Relaxed structures from a DFT study of Mo(C2H5) adsorbed on Mo(110)

They can include metastable forms and reference structures, such as a clean host or a free molecule. Learned potentials proposed many of the starting structures, and made any amorphous part.

A slab (C2H5Mo65), relaxed in rev-vdW-DF2 with the first 32 atoms held:
72
Lattice="10.9074 0 0 -3.6358 10.2836 0 0 0 25" pbc="T T F"
Mo 0 0 6
Mo 2.727 0 6
Mo 5.454 0 6
Mo 8.181 0 6
Mo -0.909 2.571 6
Mo 1.818 2.571 6
Mo 4.545 2.571 6
Mo 7.272 2.571 6
Mo -1.818 5.142 6
Mo 0.909 5.142 6
Mo 3.636 5.142 6
Mo 6.363 5.142 6
Mo -2.727 7.713 6
Mo 0 7.713 6
Mo 2.727 7.713 6
Mo 5.454 7.713 6
Mo 0.909 1.285 8.226
Mo 3.636 1.285 8.226
Mo 6.363 1.285 8.226
Mo 9.089 1.285 8.226
Mo 0 3.856 8.226
Mo 2.727 3.856 8.226
Mo 5.454 3.856 8.226
Mo 8.181 3.856 8.226
Mo -0.909 6.427 8.226
Mo 1.818 6.427 8.226
Mo 4.545 6.427 8.226
Mo 7.272 6.427 8.226
Mo -1.818 8.998 8.226
Mo 0.909 8.998 8.226
Mo 3.636 8.998 8.226
Mo 6.363 8.998 8.226
Mo 5.478 0.028 10.43
Mo 9.081 5.118 10.446
Mo 2.738 -0.001 10.469
Mo 1.815 2.571 10.457
Mo 4.539 2.577 10.467
Mo 7.275 2.574 10.469
Mo 9.999 2.563 10.46
Mo 0.903 5.131 10.454
Mo 3.632 5.146 10.461
Mo 6.359 5.149 10.469
Mo -2.722 7.704 10.475
Mo -0.019 7.713 10.453
Mo 2.726 7.731 10.462
Mo 5.449 7.714 10.461
Mo -3.624 10.273 10.466
Mo 4.554 10.282 10.459
Mo 0.916 1.278 12.593
Mo 3.625 1.333 12.605
Mo 6.367 1.279 12.584
Mo 9.089 1.283 12.599
Mo 0.016 3.836 12.611
Mo 2.713 3.868 12.616
Mo 5.451 3.853 12.604
Mo 8.187 3.867 12.595
Mo 1.798 6.386 12.63
Mo 4.512 6.42 12.616
Mo 7.253 6.415 12.6
Mo 0.94 9.042 12.637
Mo 3.658 8.98 12.628
Mo 6.35 8.986 12.594
Mo -0.906 6.405 12.656
Mo -1.826 8.989 12.753
Mo 0.113 7.83 14.496
H -2.502 9.467 14.695
C -1.698 8.809 15.167
H -2.252 7.996 15.662
H 2.858 0.402 15.807
C -0.841 9.633 16.116
H 0.244 9.297 16.154
H -1.184 9.559 17.16

A slab (C2H5Mo65), relaxed in rev-vdW-DF2 with the first 32 atoms held:
72
Lattice="10.9074 0 0 -3.6358 10.2836 0 0 0 25" pbc="T T F"
Mo 0 0 6
Mo 2.727 0 6
Mo 5.454 0 6
Mo 8.181 0 6
Mo -0.909 2.571 6
Mo 1.818 2.571 6
Mo 4.545 2.571 6
Mo 7.272 2.571 6
Mo -1.818 5.142 6
Mo 0.909 5.142 6
Mo 3.636 5.142 6
Mo 6.363 5.142 6
Mo -2.727 7.713 6
Mo 0 7.713 6
Mo 2.727 7.713 6
Mo 5.454 7.713 6
Mo 0.909 1.285 8.226
Mo 3.636 1.285 8.226
Mo 6.363 1.285 8.226
Mo 9.089 1.285 8.226
Mo 0 3.856 8.226
Mo 2.727 3.856 8.226
Mo 5.454 3.856 8.226
Mo 8.181 3.856 8.226
Mo -0.909 6.427 8.226
Mo 1.818 6.427 8.226
Mo 4.545 6.427 8.226
Mo 7.272 6.427 8.226
Mo -1.818 8.998 8.226
Mo 0.909 8.998 8.226
Mo 3.636 8.998 8.226
Mo 6.363 8.998 8.226
Mo 4.554 2.595 10.446
Mo 8.157 7.685 10.43
Mo 2.746 0 10.453
Mo 5.449 0.01 10.475
Mo 8.185 -0.001 10.461
Mo -0.905 2.567 10.461
Mo 1.824 2.582 10.454
Mo 7.276 2.564 10.469
Mo -1.812 5.136 10.467
Mo 0.912 5.143 10.457
Mo 3.635 5.15 10.46
Mo 6.359 5.139 10.469
Mo -0.011 7.714 10.468
Mo 2.716 7.723 10.466
Mo 5.445 7.714 10.459
Mo 7.273 10.265 10.462
Mo 0.931 1.328 12.629
Mo 6.381 1.299 12.599
Mo 9.123 1.293 12.616
Mo 0.014 3.846 12.616
Mo 5.448 3.846 12.595
Mo 2.712 3.878 12.611
Mo 8.184 3.861 12.605
Mo -0.897 6.38 12.606
Mo 1.81 6.436 12.594
Mo 4.546 6.431 12.599
Mo 7.268 6.434 12.584
Mo -1.848 8.954 12.636
Mo 3.649 9.012 12.594
Mo 6.342 9.017 12.628
Mo 3.633 1.309 12.656
Mo 0.916 9.01 12.754
Mo -1.025 10.165 14.495
H 1.599 8.544 14.694
C 0.798 9.206 15.167
H 1.354 10.023 15.652
H -0.112 7.333 15.829
C -0.052 8.389 16.128
H -1.138 8.719 16.166
H 0.293 8.477 17.169

A slab (C2H5Mo65), relaxed in rev-vdW-DF2 with the first 32 atoms held:
72
Lattice="10.9074 0 0 -3.6358 10.2836 0 0 0 25" pbc="T T F"
Mo 0 0 6
Mo 2.727 0 6
Mo 5.454 0 6
Mo 8.181 0 6
Mo -0.909 2.571 6
Mo 1.818 2.571 6
Mo 4.545 2.571 6
Mo 7.272 2.571 6
Mo -1.818 5.142 6
Mo 0.909 5.142 6
Mo 3.636 5.142 6
Mo 6.363 5.142 6
Mo -2.727 7.713 6
Mo 0 7.713 6
Mo 2.727 7.713 6
Mo 5.454 7.713 6
Mo 0.909 1.285 8.226
Mo 3.636 1.285 8.226
Mo 6.363 1.285 8.226
Mo 9.089 1.285 8.226
Mo 0 3.856 8.226
Mo 2.727 3.856 8.226
Mo 5.454 3.856 8.226
Mo 8.181 3.856 8.226
Mo -0.909 6.427 8.226
Mo 1.818 6.427 8.226
Mo 4.545 6.427 8.226
Mo 7.272 6.427 8.226
Mo -1.818 8.998 8.226
Mo 0.909 8.998 8.226
Mo 3.636 8.998 8.226
Mo 6.363 8.998 8.226
Mo 4.513 2.549 10.441
Mo 6.377 5.136 10.431
Mo -2.704 7.749 10.444
Mo 2.73 -0.001 10.473
Mo 8.184 0.003 10.454
Mo 10.902 0.011 10.466
Mo 1.798 2.571 10.46
Mo 7.252 2.571 10.467
Mo 9.99 2.581 10.471
Mo 0.913 5.136 10.463
Mo 3.641 5.122 10.473
Mo -1.813 5.155 10.465
Mo 0.013 7.709 10.462
Mo 2.736 7.706 10.458
Mo 5.459 7.719 10.467
Mo 1.827 10.27 10.457
Mo 6.402 1.246 12.595
Mo 0.901 1.294 12.602
Mo 3.638 1.253 12.556
Mo 9.094 1.298 12.617
Mo 0.012 3.859 12.619
Mo -0.89 6.406 12.623
Mo 1.845 6.447 12.607
Mo 4.59 6.464 12.636
Mo 7.292 6.455 12.621
Mo -1.833 8.98 12.582
Mo 0.922 8.979 12.6
Mo 3.65 8.985 12.612
Mo 6.345 9.037 12.623
Mo 5.407 3.798 12.684
Mo 2.717 3.916 12.669
Mo 8.161 3.86 12.711
Mo 6.519 5.021 14.432
C 4.238 3.861 14.702
H 3.13 4.164 14.673
H 3.882 1.722 15.066
H 4.531 4.758 15.33
C 4.339 2.599 15.569
H 5.385 2.324 15.775
H 3.813 2.721 16.532

A slab (C2H5Mo65), relaxed in rev-vdW-DF2 with the first 32 atoms held:
72
Lattice="10.9074 0 0 -3.6358 10.2836 0 0 0 25" pbc="T T F"
Mo 0 0 6
Mo 2.727 0 6
Mo 5.454 0 6
Mo 8.181 0 6
Mo -0.909 2.571 6
Mo 1.818 2.571 6
Mo 4.545 2.571 6
Mo 7.272 2.571 6
Mo -1.818 5.142 6
Mo 0.909 5.142 6
Mo 3.636 5.142 6
Mo 6.363 5.142 6
Mo -2.727 7.713 6
Mo 0 7.713 6
Mo 2.727 7.713 6
Mo 5.454 7.713 6
Mo 0.909 1.285 8.226
Mo 3.636 1.285 8.226
Mo 6.363 1.285 8.226
Mo 9.089 1.285 8.226
Mo 0 3.856 8.226
Mo 2.727 3.856 8.226
Mo 5.454 3.856 8.226
Mo 8.181 3.856 8.226
Mo -0.909 6.427 8.226
Mo 1.818 6.427 8.226
Mo 4.545 6.427 8.226
Mo 7.272 6.427 8.226
Mo -1.818 8.998 8.226
Mo 0.909 8.998 8.226
Mo 3.636 8.998 8.226
Mo 6.363 8.998 8.226
Mo 7.261 2.58 10.447
Mo -1.795 5.162 10.434
Mo 1.807 10.257 10.436
Mo 2.718 0.004 10.47
Mo 10.901 0.006 10.466
Mo -0.907 2.578 10.466
Mo 1.815 2.575 10.46
Mo 4.54 2.556 10.462
Mo 0.922 5.136 10.461
Mo 3.648 5.13 10.478
Mo 6.38 5.151 10.458
Mo 0 7.712 10.469
Mo 2.734 7.704 10.46
Mo 5.447 7.713 10.461
Mo 8.174 7.721 10.47
Mo 4.539 10.28 10.467
Mo 0.877 1.277 12.619
Mo 3.599 1.269 12.579
Mo 6.359 1.289 12.64
Mo 0.022 3.835 12.614
Mo 2.692 3.867 12.642
Mo 8.178 3.856 12.639
Mo -0.914 6.41 12.578
Mo 1.811 6.437 12.601
Mo 4.534 6.453 12.618
Mo 7.261 6.467 12.587
Mo -1.824 8.998 12.602
Mo 0.925 9.004 12.58
Mo 3.661 8.982 12.617
Mo 6.358 9.027 12.625
Mo 9.104 1.273 12.663
Mo 5.408 3.895 12.768
Mo 7.028 2.747 14.429
H 2.848 3.977 14.969
C 5.043 4.14 15.014
H 5.074 5.231 15.191
H 3.68 2.474 15.474
C 3.723 3.571 15.54
H 5.845 3.816 15.765
H 3.513 3.861 16.586

A slab (C2H5Mo65), relaxed in rev-vdW-DF2 with the first 32 atoms held:
72
Lattice="10.9074 0 0 -3.6358 10.2836 0 0 0 25" pbc="T T F"
Mo 0 0 6
Mo 2.727 0 6
Mo 5.454 0 6
Mo 8.181 0 6
Mo -0.909 2.571 6
Mo 1.818 2.571 6
Mo 4.545 2.571 6
Mo 7.272 2.571 6
Mo -1.818 5.142 6
Mo 0.909 5.142 6
Mo 3.636 5.142 6
Mo 6.363 5.142 6
Mo -2.727 7.713 6
Mo 0 7.713 6
Mo 2.727 7.713 6
Mo 5.454 7.713 6
Mo 0.909 1.285 8.226
Mo 3.636 1.285 8.226
Mo 6.363 1.285 8.226
Mo 9.089 1.285 8.226
Mo 0 3.856 8.226
Mo 2.727 3.856 8.226
Mo 5.454 3.856 8.226
Mo 8.181 3.856 8.226
Mo -0.909 6.427 8.226
Mo 1.818 6.427 8.226
Mo 4.545 6.427 8.226
Mo 7.272 6.427 8.226
Mo -1.818 8.998 8.226
Mo 0.909 8.998 8.226
Mo 3.636 8.998 8.226
Mo 6.363 8.998 8.226
Mo 8.202 0.005 10.44
Mo -0.896 2.597 10.449
Mo 2.705 7.68 10.436
Mo -0.004 0.025 10.471
Mo 2.729 0 10.456
Mo 1.832 2.567 10.463
Mo 4.554 2.566 10.463
Mo 7.285 2.566 10.475
Mo 0.904 5.135 10.472
Mo 3.643 5.13 10.461
Mo 6.362 5.142 10.457
Mo 9.082 5.153 10.463
Mo -0.011 7.715 10.462
Mo 5.444 7.704 10.465
Mo 8.175 7.718 10.464
Mo 1.81 10.281 10.461
Mo 0.932 1.276 12.596
Mo 3.669 1.28 12.612
Mo 6.359 1.256 12.644
Mo 5.459 3.835 12.614
Mo 0.01 3.859 12.566
Mo 2.739 3.858 12.599
Mo 8.145 3.9 12.595
Mo -0.911 6.432 12.605
Mo 1.834 6.438 12.58
Mo 4.569 6.426 12.626
Mo 7.277 6.433 12.625
Mo -1.799 8.994 12.621
Mo 0.86 9.011 12.623
Mo 3.598 8.972 12.582
Mo 9.093 1.288 12.732
Mo 6.405 8.966 12.684
Mo 4.763 9.991 14.461
H 8.747 2.783 14.878
C 8.817 1.736 15.234
H 9.824 1.625 15.675
H 6.744 1.895 15.929
C 7.706 1.47 16.25
H 7.51 0.373 16.439
H 7.969 1.861 17.247
